Relaxed structures: P-3m1 CaZn2As2(0001) on I4/mmm SrO2(001)

5 cells of CaZn2As2(0001) on 6 of SrO2(001), with [1-100] along [100]; the film is strained by +2.5% and −1.3% in the plane and −0.2% along its normal. The learned potential PET-MAD placed the film on the substrate, for up to three pairs of terminations. DFT then relaxed up to 6 Å on each side of the interface, with the rest of the substrate held and the rest of the film rigid, and the same atoms of each slab alone.

The interface (40 As, 20 Ca, 72 O, 36 Sr and 40 Zn atoms), relaxed in r2SCAN+rVV10:
208
Lattice="-7.0633 0 0 -3.5317 -10.595 0 0 0 60.48" pbc="T T F"
O -7.067 -7.07 7.321
O -3.535 -7.07 7.321
O -7.067 -3.539 7.321
O -3.535 -3.539 7.321
O -3.535 -0.007 7.321
O -0.004 -0.007 7.321
Sr -8.833 -8.836 8.119
Sr -5.301 -8.836 8.119
Sr -5.301 -5.304 8.119
Sr -1.77 -5.304 8.119
Sr -5.301 -1.772 8.119
Sr -1.77 -1.772 8.119
O -7.067 -7.07 8.829
O -3.535 -7.07 8.829
O -7.066 -3.538 8.829
O -3.535 -3.538 8.829
O -3.535 -0.007 8.829
O -0.003 -0.007 8.829
O -8.839 -8.824 10.672
O -5.307 -8.824 10.672
O -5.307 -5.292 10.672
O -1.775 -5.292 10.672
O -5.307 -1.76 10.672
O -1.775 -1.76 10.672
Sr -7.068 -7.063 11.423
Sr -3.536 -7.063 11.423
Sr -7.068 -3.531 11.423
Sr -3.536 -3.531 11.423
Sr -3.536 0 11.423
Sr -0.005 0 11.423
O -8.829 -8.829 12.164
O -5.298 -8.829 12.164
O -5.298 -5.298 12.164
O -1.766 -5.298 12.164
O -5.298 -1.766 12.164
O -1.766 -1.766 12.164
O -7.063 -7.063 13.986
O -3.532 -7.063 13.986
O -7.063 -3.532 13.986
O -3.532 -3.532 13.986
O -3.532 0 13.986
O 0 0 13.986
Sr -8.829 -8.829 14.735
Sr -5.298 -8.829 14.735
Sr -5.298 -5.298 14.735
Sr -1.766 -5.298 14.735
Sr -5.298 -1.766 14.735
Sr -1.766 -1.766 14.735
O -7.063 -7.063 15.484
O -3.532 -7.063 15.484
O -7.063 -3.532 15.484
O -3.532 -3.532 15.484
O -3.532 0 15.484
O 0 0 15.484
O -8.829 -8.829 17.306
O -5.298 -8.829 17.306
O -5.298 -5.298 17.306
O -1.766 -5.298 17.306
O -5.298 -1.766 17.306
O -1.766 -1.766 17.306
Sr -7.063 -7.063 18.055
Sr -3.532 -7.063 18.055
Sr -7.063 -3.532 18.055
Sr -3.532 -3.532 18.055
Sr -3.532 0 18.055
Sr 0 0 18.055
O -8.829 -8.829 18.804
O -5.298 -8.829 18.804
O -5.298 -5.298 18.804
O -1.766 -5.298 18.804
O -5.298 -1.766 18.804
O -1.766 -1.766 18.804
O -7.063 -7.063 20.626
O -3.532 -7.063 20.626
O -7.063 -3.532 20.626
O -3.532 -3.532 20.626
O -3.532 0 20.626
O 0 0 20.626
Sr -8.84 -8.831 21.375
Sr -5.293 -8.83 21.356
Sr -5.288 -5.294 21.363
Sr -1.765 -5.298 21.38
Sr -5.297 -1.768 21.38
Sr -1.757 -1.772 21.364
O -7.03 -7.066 22.11
O -3.56 -7.058 22.115
O -7.056 -3.545 22.116
O -3.527 -3.521 22.116
O -3.499 -0.002 22.11
O -0.027 -0.009 22.115
O -8.821 -8.827 23.866
O -1.836 -5.35 23.915
O -5.37 -1.706 23.921
O -5.153 -8.828 23.996
O -5.336 -5.168 23.988
O -1.804 -1.89 23.985
Sr -7.07 -7.061 24.608
Sr -3.54 -0.001 24.608
Sr -3.501 -7.063 24.702
Sr -7.063 -3.523 24.696
Sr -3.529 -3.538 24.698
Sr -7.039 -0.001 24.703
O -8.841 -8.831 25.367
O -8.752 -5.285 25.417
O -5.22 -1.782 25.423
O -5.526 -8.832 25.47
O -5.225 -5.418 25.482
O -1.697 -1.656 25.481
Zn -5.07 -8.847 27.581
Zn -5.109 -4.665 27.613
Zn -1.577 -2.436 27.62
Zn -5.08 -0.413 27.741
Zn -8.611 -6.695 27.75
As -7.448 -8.85 28.158
As -3.919 -6.746 28.161
As -7.469 -4.56 28.161
As -3.937 -2.542 28.161
As -0.388 -0.352 28.161
Ca -6.261 -6.733 30.043
Ca -2.731 -0.367 30.043
Ca -9.81 -8.849 30.054
Ca -2.749 -4.599 30.052
Ca -6.28 -2.502 30.051
As -5.108 -8.848 31.844
As -8.637 -6.728 31.836
As -5.109 -4.612 31.843
As -1.577 -2.489 31.843
As -5.106 -0.374 31.837
Zn -7.484 -8.848 32.603
Zn -3.952 -6.729 32.603
Zn -7.484 -4.61 32.603
Zn -3.952 -2.491 32.603
Zn -0.42 -0.372 32.603
Zn -5.087 -8.848 34.419
Zn -8.618 -6.729 34.419
Zn -5.087 -4.61 34.419
Zn -1.555 -2.491 34.419
Zn -5.087 -0.372 34.419
As -7.458 -8.847 35.187
As -3.927 -6.728 35.187
As -7.458 -4.609 35.187
As -3.927 -2.49 35.187
As -0.395 -0.371 35.187
Ca -9.816 -8.847 36.986
Ca -6.285 -6.728 36.986
Ca -2.753 -4.609 36.986
Ca -6.285 -2.49 36.986
Ca -2.753 -0.371 36.986
As -5.11 -8.846 38.787
As -8.642 -6.727 38.787
As -5.11 -4.608 38.787
As -1.578 -2.489 38.787
As -5.11 -0.37 38.787
Zn -7.484 -8.848 39.553
Zn -3.952 -6.729 39.553
Zn -7.484 -4.61 39.553
Zn -3.952 -2.491 39.553
Zn -0.42 -0.372 39.553
Zn -5.087 -8.848 41.369
Zn -8.618 -6.729 41.369
Zn -5.087 -4.61 41.369
Zn -1.555 -2.491 41.369
Zn -5.087 -0.372 41.369
As -7.458 -8.847 42.138
As -3.927 -6.728 42.138
As -7.458 -4.609 42.138
As -3.927 -2.49 42.138
As -0.395 -0.371 42.138
Ca -9.816 -8.847 43.936
Ca -6.285 -6.728 43.936
Ca -2.753 -4.609 43.936
Ca -6.285 -2.49 43.936
Ca -2.753 -0.371 43.936
As -5.11 -8.846 45.738
As -8.642 -6.727 45.738
As -5.11 -4.608 45.738
As -1.578 -2.489 45.738
As -5.11 -0.37 45.738
Zn -7.484 -8.848 46.504
Zn -3.952 -6.729 46.504
Zn -7.484 -4.61 46.504
Zn -3.952 -2.491 46.504
Zn -0.42 -0.372 46.504
Zn -5.087 -8.848 48.319
Zn -8.618 -6.729 48.319
Zn -5.087 -4.61 48.319
Zn -1.555 -2.491 48.319
Zn -5.087 -0.372 48.319
As -7.464 -8.848 49.08
As -3.933 -6.729 49.08
As -7.464 -4.61 49.08
As -3.933 -2.491 49.08
As -0.401 -0.372 49.08
Ca -9.833 -8.847 50.875
Ca -6.302 -6.728 50.875
Ca -2.77 -4.609 50.875
Ca -6.302 -2.49 50.875
Ca -2.77 -0.37 50.875
As -5.112 -8.848 52.817
As -8.644 -6.729 52.817
As -5.112 -4.61 52.817
As -1.581 -2.491 52.817
As -5.112 -0.372 52.817
Zn -7.492 -8.848 53.176
Zn -3.961 -6.729 53.176
Zn -7.492 -4.61 53.176
Zn -3.961 -2.491 53.176
Zn -0.429 -0.372 53.176

The strained slab of P-3m1 CaZn2As2(0001) alone (40 As, 20 Ca and 40 Zn atoms), relaxed in r2SCAN+rVV10:
100
Lattice="-7.0633 0 0 -3.5317 -10.595 0 0 0 40.32" pbc="T T F"
Zn -5.081 -8.848 7.444
Zn -8.613 -6.729 7.445
Zn -5.081 -4.609 7.444
Zn -1.55 -2.491 7.444
Zn -5.081 -0.372 7.445
As -7.461 -8.849 7.805
As -3.93 -6.73 7.803
As -7.462 -4.611 7.805
As -3.93 -2.492 7.804
As -0.397 -0.373 7.804
Ca -9.801 -8.846 9.747
Ca -6.269 -6.729 9.745
Ca -2.737 -4.607 9.747
Ca -6.269 -2.491 9.747
Ca -2.737 -0.37 9.746
As -5.102 -8.848 11.542
As -8.634 -6.729 11.542
As -5.102 -4.611 11.542
As -1.571 -2.491 11.542
As -5.103 -0.372 11.542
Zn -7.479 -8.849 12.302
Zn -3.948 -6.73 12.302
Zn -7.479 -4.611 12.302
Zn -3.948 -2.492 12.302
Zn -0.416 -0.373 12.302
Zn -5.082 -8.849 14.118
Zn -8.614 -6.73 14.118
Zn -5.082 -4.611 14.118
Zn -1.551 -2.492 14.118
Zn -5.082 -0.373 14.118
As -7.454 -8.849 14.887
As -3.923 -6.73 14.887
As -7.454 -4.611 14.887
As -3.923 -2.492 14.887
As -0.391 -0.373 14.887
Ca -9.812 -8.849 16.686
Ca -6.28 -6.73 16.686
Ca -2.749 -4.611 16.686
Ca -6.28 -2.492 16.686
Ca -2.749 -0.373 16.686
As -5.106 -8.847 18.487
As -8.637 -6.728 18.487
As -5.106 -4.609 18.487
As -1.574 -2.49 18.487
As -5.106 -0.371 18.487
Zn -7.479 -8.849 19.253
Zn -3.948 -6.73 19.253
Zn -7.479 -4.611 19.253
Zn -3.948 -2.492 19.253
Zn -0.416 -0.373 19.253
Zn -5.082 -8.849 21.069
Zn -8.614 -6.73 21.069
Zn -5.082 -4.611 21.069
Zn -1.551 -2.492 21.069
Zn -5.082 -0.373 21.069
As -7.454 -8.849 21.837
As -3.923 -6.73 21.837
As -7.454 -4.611 21.837
As -3.923 -2.492 21.837
As -0.391 -0.373 21.837
Ca -9.812 -8.849 23.636
Ca -6.28 -6.73 23.636
Ca -2.749 -4.611 23.636
Ca -6.28 -2.492 23.636
Ca -2.749 -0.373 23.636
As -5.106 -8.847 25.438
As -8.637 -6.728 25.438
As -5.106 -4.609 25.438
As -1.574 -2.49 25.438
As -5.106 -0.371 25.438
Zn -7.479 -8.849 26.203
Zn -3.948 -6.73 26.203
Zn -7.479 -4.611 26.203
Zn -3.948 -2.492 26.203
Zn -0.416 -0.373 26.203
Zn -5.082 -8.849 28.019
Zn -8.614 -6.73 28.019
Zn -5.082 -4.611 28.019
Zn -1.551 -2.492 28.019
Zn -5.082 -0.373 28.019
As -7.46 -8.85 28.78
As -3.929 -6.731 28.78
As -7.46 -4.612 28.78
As -3.929 -2.493 28.78
As -0.397 -0.373 28.78
Ca -9.829 -8.848 30.574
Ca -6.298 -6.729 30.574
Ca -2.766 -4.61 30.574
Ca -6.298 -2.491 30.574
Ca -2.766 -0.372 30.574
As -5.108 -8.849 32.517
As -8.64 -6.73 32.517
As -5.108 -4.611 32.517
As -1.576 -2.492 32.517
As -5.108 -0.373 32.517
Zn -7.488 -8.849 32.876
Zn -3.957 -6.73 32.876
Zn -7.488 -4.611 32.876
Zn -3.957 -2.492 32.876
Zn -0.425 -0.373 32.876
